Relaxed structures: Pm-3m TaIr3(100) on Fm-3m LaSe(100)

5 cells of TaIr3(100) on 4 of LaSe(100), with [02-1] along [011]; the film is strained by −1.0% and −1.0% in the plane and +0.8% along its normal. The learned potential PET-MAD placed the film on the substrate, for up to three pairs of terminations. DFT then relaxed up to 6 Å on each side of the interface, with the rest of the substrate held and the rest of the film rigid, and the same atoms of each slab alone.

The interface (45 Ir, 16 La, 16 Se and 15 Ta atoms), relaxed in r2SCAN+rVV10:
92
Lattice="8.6033 0 0 0 8.6033 0 0 0 34.56" pbc="T T F"
Se 4.301 0.008 6.576
Se 8.602 0.008 6.576
Se 4.301 4.31 6.576
Se 8.602 4.31 6.576
La 2.149 2.159 6.87
La 6.45 2.159 6.87
La 2.149 6.461 6.87
La 6.45 6.461 6.87
La -0.001 0.003 9.726
La 4.301 0.003 9.726
La -0.001 4.304 9.726
La 4.301 4.304 9.726
Se 2.15 2.154 9.771
Se 6.451 2.154 9.771
Se 2.15 6.455 9.771
Se 6.451 6.455 9.771
La 2.148 2.144 12.745
La 6.452 2.148 12.745
La 2.153 6.445 12.745
La 6.454 6.448 12.745
Se 0 4.297 12.791
Se 4.301 4.296 12.79
Se 0 8.598 12.79
Se 4.302 8.599 12.831
Se 2.144 2.149 15.79
Se 6.468 2.146 15.791
Se 2.14 6.438 15.788
Se 6.456 6.425 15.789
La 0.003 4.29 15.918
La 4.3 4.289 15.915
La 8.602 8.59 15.915
La 4.305 8.591 16.039
Ir 6.063 0.848 18.334
Ir 3.438 1.728 18.336
Ir 0.861 2.549 18.331
Ir 6.884 3.425 18.331
Ir 1.738 5.127 18.335
Ir 7.762 6.006 18.335
Ir 5.184 6.825 18.332
Ir 2.557 7.705 18.333
Ir 4.31 4.277 18.476
Ir 0.009 8.577 18.476
Ta 4.311 8.578 20.099
Ta 7.756 1.737 20.207
Ta 2.548 3.42 20.208
Ir 0.008 4.276 20.232
Ta 6.073 5.133 20.208
Ta 0.866 6.816 20.209
Ir 1.765 0.816 20.262
Ir 5.152 2.521 20.263
Ir 3.47 6.033 20.262
Ir 6.856 7.738 20.262
Ir 6.029 0.831 22.23
Ir 3.454 1.693 22.23
Ir 0.863 2.554 22.212
Ir 6.89 3.423 22.213
Ir 4.311 4.276 22.21
Ir 1.731 5.13 22.212
Ir 7.759 5.998 22.212
Ir 5.167 6.86 22.23
Ir 2.592 7.721 22.23
Ir 0.009 8.578 22.21
Ta 7.752 1.697 24.132
Ta 2.59 3.417 24.132
Ta 6.031 5.138 24.132
Ta 0.87 6.859 24.132
Ta 4.311 8.579 24.132
Ir 1.729 0.834 24.175
Ir 5.17 2.554 24.175
Ir 0.009 4.275 24.175
Ir 3.45 5.996 24.175
Ir 6.891 7.716 24.175
Ir 6.032 0.835 26.143
Ir 3.451 1.694 26.144
Ir 0.87 2.556 26.143
Ir 6.893 3.414 26.144
Ir 4.311 4.277 26.143
Ir 1.731 5.135 26.144
Ir 7.753 5.997 26.143
Ir 5.172 6.856 26.144
Ir 2.591 7.718 26.143
Ir 0.01 8.576 26.144
Ir 1.73 0.833 28.046
Ir 5.171 2.554 28.046
Ir 0.009 4.274 28.046
Ir 3.45 5.995 28.046
Ir 6.892 7.716 28.046
Ta 7.755 1.697 28.053
Ta 2.593 3.417 28.053
Ta 6.035 5.138 28.053
Ta 0.873 6.859 28.053
Ta 4.314 8.579 28.053

The strained slab of Pm-3m TaIr3(100) alone (45 Ir and 15 Ta atoms), relaxed in r2SCAN+rVV10:
60
Lattice="8.6033 0 0 0 8.6033 0 0 0 23.04" pbc="T T F"
Ir 6.032 0.829 6.686
Ir 3.451 1.689 6.686
Ir 0.87 2.549 6.686
Ir 6.892 3.41 6.686
Ir 4.311 4.27 6.686
Ir 1.73 5.13 6.686
Ir 7.753 5.99 6.686
Ir 5.172 6.851 6.686
Ir 2.591 7.711 6.686
Ir 0.01 8.572 6.686
Ta 7.753 1.689 8.453
Ta 2.591 3.41 8.453
Ta 6.032 5.13 8.454
Ta 0.87 6.851 8.454
Ta 4.311 8.572 8.453
Ir 1.73 0.829 8.564
Ir 5.172 2.55 8.564
Ir 0.01 4.27 8.564
Ir 3.451 5.991 8.564
Ir 6.893 7.712 8.564
Ir 6.032 0.829 10.511
Ir 3.451 1.689 10.512
Ir 0.87 2.549 10.511
Ir 6.892 3.41 10.512
Ir 4.311 4.27 10.511
Ir 1.73 5.13 10.512
Ir 7.753 5.99 10.511
Ir 5.172 6.851 10.512
Ir 2.591 7.711 10.511
Ir 0.01 8.572 10.512
Ta 7.753 1.69 12.426
Ta 2.591 3.411 12.426
Ta 6.032 5.132 12.426
Ta 0.87 6.852 12.426
Ta 4.312 8.573 12.426
Ir 1.73 0.828 12.469
Ir 5.171 2.548 12.469
Ir 0.009 4.269 12.469
Ir 3.451 5.989 12.469
Ir 6.892 7.71 12.469
Ir 6.033 0.829 14.437
Ir 3.452 1.687 14.438
Ir 0.871 2.55 14.437
Ir 6.894 3.408 14.438
Ir 4.312 4.27 14.437
Ir 1.732 5.129 14.438
Ir 7.753 5.991 14.437
Ir 5.173 6.849 14.438
Ir 2.591 7.712 14.437
Ir 0.011 8.57 14.438
Ir 1.73 0.827 16.34
Ta 7.756 1.69 16.348
Ir 5.172 2.547 16.34
Ta 2.594 3.411 16.348
Ir 0.01 4.268 16.34
Ta 6.035 5.132 16.348
Ir 3.451 5.989 16.34
Ta 0.873 6.852 16.348
Ir 6.893 7.709 16.34
Ta 4.315 8.573 16.348

The interface (45 Ir, 16 La, 16 Se and 15 Ta atoms), relaxed in r2SCAN+rVV10:
92
Lattice="8.6033 0 0 0 8.6033 0 0 0 35.84" pbc="T T F"
Se 4.301 0.008 7.083
Se 8.602 0.008 7.083
Se 4.301 4.31 7.083
Se 8.602 4.31 7.083
La 2.149 2.159 7.377
La 6.45 2.159 7.377
La 2.149 6.461 7.377
La 6.45 6.461 7.377
La -0.001 0.003 10.233
La 4.301 0.003 10.233
La -0.001 4.304 10.233
La 4.301 4.304 10.233
Se 2.15 2.154 10.278
Se 6.451 2.154 10.278
Se 2.15 6.455 10.278
Se 6.451 6.455 10.278
La 2.134 2.125 13.224
La 6.428 2.168 13.225
Se 4.258 4.307 13.278
Se 8.602 4.302 13.298
La 6.442 6.427 13.308
La 2.115 6.471 13.309
Se 4.301 8.588 13.288
Se 8.563 8.591 13.327
Se 2.249 2.053 16.173
Se 6.25 2.248 16.184
La 8.567 0.204 16.393
La 8.497 4.094 16.375
La 4.157 4.355 16.409
La 4.307 8.527 16.414
Se 6.47 6.384 16.533
Se 1.94 6.469 16.541
Ta 2.676 1.512 18.96
Ta 6.181 2.94 18.976
Ir 7.081 5.57 18.953
Ir 1.886 7.48 18.951
Ir 5.253 0.47 19.114
Ir 0.134 2.234 19.089
Ir 3.663 3.964 19.148
Ta 1.126 4.811 19.161
Ta 4.492 6.506 19.162
Ta 7.825 8.256 19.247
Ir 1.034 0.499 20.98
Ir 7.03 1.38 21.019
Ir 4.458 2.215 21.027
Ir 1.881 3.078 21.006
Ir 7.896 3.956 20.971
Ir 5.357 4.792 21.006
Ir 2.748 5.691 21
Ir 0.165 6.516 20.976
Ir 6.17 7.363 21.017
Ir 3.572 8.253 20.993
Ir 5.316 0.501 22.987
Ta 2.742 1.358 23.012
Ir 0.158 2.225 22.977
Ta 6.178 3.089 23.011
Ir 3.601 3.943 22.982
Ta 1.009 4.798 23.009
Ir 7.045 5.664 22.981
Ta 4.456 6.526 23.005
Ir 1.874 7.385 22.977
Ta 7.911 8.249 23.011
Ir 1.017 0.502 24.932
Ir 7.041 1.362 24.933
Ir 4.459 2.223 24.932
Ir 1.879 3.083 24.933
Ir 7.9 3.944 24.932
Ir 5.32 4.804 24.933
Ir 2.738 5.665 24.932
Ir 0.158 6.524 24.933
Ir 6.179 7.385 24.932
Ir 3.6 8.245 24.933
Ir 5.319 0.501 26.915
Ir 0.157 2.221 26.915
Ir 3.599 3.942 26.915
Ir 7.04 5.662 26.915
Ir 1.878 7.383 26.915
Ta 2.739 1.362 26.95
Ta 6.18 3.083 26.95
Ta 1.018 4.804 26.95
Ta 4.46 6.524 26.95
Ta 7.901 8.245 26.95
Ir 1.021 0.501 28.761
Ir 7.043 1.361 28.762
Ir 4.462 2.222 28.761
Ir 1.881 3.082 28.762
Ir 7.904 3.942 28.761
Ir 5.322 4.802 28.762
Ir 2.741 5.663 28.761
Ir 0.16 6.523 28.762
Ir 6.183 7.384 28.761
Ir 3.601 8.244 28.762

The strained slab of Pm-3m TaIr3(100) alone (45 Ir and 15 Ta atoms), relaxed in r2SCAN+rVV10:
60
Lattice="8.6033 0 0 0 8.6033 0 0 0 23.04" pbc="T T F"
Ir 5.277 0.492 6.699
Ta 2.696 1.354 6.67
Ir 0.115 2.213 6.699
Ta 6.137 3.074 6.67
Ir 3.556 3.934 6.699
Ta 0.976 4.795 6.67
Ir 6.998 5.654 6.699
Ta 4.417 6.516 6.67
Ir 1.836 7.375 6.699
Ta 7.858 8.236 6.67
Ir 0.975 0.493 8.595
Ir 6.998 1.353 8.595
Ir 4.417 2.213 8.595
Ir 1.836 3.074 8.595
Ir 7.858 3.934 8.595
Ir 5.277 4.794 8.595
Ir 2.696 5.655 8.595
Ir 0.115 6.515 8.595
Ir 6.137 7.375 8.595
Ir 3.556 8.236 8.595
Ir 5.277 0.493 10.565
Ta 2.696 1.353 10.585
Ir 0.115 2.213 10.565
Ta 6.137 3.074 10.585
Ir 3.556 3.934 10.565
Ta 0.975 4.794 10.585
Ir 6.998 5.655 10.565
Ta 4.417 6.515 10.585
Ir 1.836 7.375 10.565
Ta 7.858 8.236 10.585
Ir 0.975 0.493 12.515
Ir 6.998 1.353 12.515
Ir 4.416 2.214 12.515
Ir 1.836 3.074 12.515
Ir 7.857 3.934 12.515
Ir 5.277 4.794 12.515
Ir 2.695 5.655 12.515
Ir 0.116 6.515 12.515
Ir 6.137 7.376 12.515
Ir 3.557 8.236 12.515
Ir 5.277 0.491 14.498
Ta 2.696 1.353 14.533
Ir 0.115 2.212 14.498
Ta 6.138 3.074 14.533
Ir 3.556 3.933 14.498
Ta 0.976 4.794 14.533
Ir 6.997 5.653 14.498
Ta 4.417 6.515 14.533
Ir 1.835 7.374 14.498
Ta 7.858 8.236 14.533
Ir 0.978 0.492 16.344
Ir 7 1.352 16.344
Ir 4.42 2.212 16.344
Ir 1.838 3.072 16.344
Ir 7.861 3.933 16.344
Ir 5.279 4.793 16.344
Ir 2.699 5.654 16.344
Ir 0.117 6.514 16.344
Ir 6.14 7.374 16.344
Ir 3.559 8.234 16.344
